Relaxed crystal structures

LiCeCuTe4 (P4/nmm), relaxed in r2SCAN+rVV10:
{"group": "P4/nmm", "origin": 2, "cell": {"a": 4.348, "c": 19.901}, "sites": [["Li", "2c", 0.25, 0.25, 0.0909], ["Ce", "2c", 0.25, 0.25, 0.607], ["Cu", "2a", 0.75, 0.25, 0], ["Te", "2c", 0.25, 0.25, 0.4399], ["Te", "2c", 0.25, 0.25, 0.9203], ["Te", "4f", 0.75, 0.25, 0.264]]}

PbBi2Te4 (R-3m), no spin, relaxed in r2SCAN+rVV10:
{"group": "R-3m", "cell": {"a": 4.445, "c": 42.484}, "sites": [["Pb", "3a", 0, 0, 0], ["Bi", "6c", 0, 0, 0.4267], ["Te", "6c", 0, 0, 0.1329], ["Te", "6c", 0, 0, 0.2875]]}

NaLaCuTe4 (P4/nmm), relaxed in r2SCAN+rVV10:
{"group": "P4/nmm", "origin": 2, "cell": {"a": 4.412, "c": 20.093}, "sites": [["Na", "2c", 0.25, 0.25, 0.126], ["La", "2c", 0.25, 0.25, 0.607], ["Cu", "2a", 0.75, 0.25, 0], ["Te", "2c", 0.25, 0.25, 0.4395], ["Te", "2c", 0.25, 0.25, 0.9252], ["Te", "4f", 0.75, 0.25, 0.2637]]}

RbCeCuTe4 (P4/nmm), relaxed in r2SCAN+rVV10:
{"group": "P4/nmm", "origin": 2, "cell": {"a": 4.433, "c": 21.876}, "sites": [["Rb", "2c", 0.25, 0.25, 0.1474], ["Ce", "2c", 0.25, 0.25, 0.5957], ["Cu", "2a", 0.75, 0.25, 0], ["Te", "2c", 0.25, 0.25, 0.4451], ["Te", "2c", 0.25, 0.25, 0.9329], ["Te", "4f", 0.75, 0.25, 0.2887]]}

CsCeCuTe4 (P4/nmm), relaxed in r2SCAN+rVV10:
{"group": "P4/nmm", "origin": 2, "cell": {"a": 4.435, "c": 22.865}, "sites": [["Cs", "2c", 0.25, 0.25, 0.1524], ["Ce", "2c", 0.25, 0.25, 0.5919], ["Cu", "2a", 0.75, 0.25, 0], ["Te", "2c", 0.25, 0.25, 0.4471], ["Te", "2c", 0.25, 0.25, 0.9364], ["Te", "4f", 0.75, 0.25, 0.2965]]}

MoTe (P63/m), relaxed in PBEsol:
{"group": "P6_3/m", "cell": {"a": 8.978, "c": 4.532}, "sites": [["Mo", "6h", 0.0535, 0.191, 0.25], ["Te", "6h", 0.4012, 0.2886, 0.25]]}
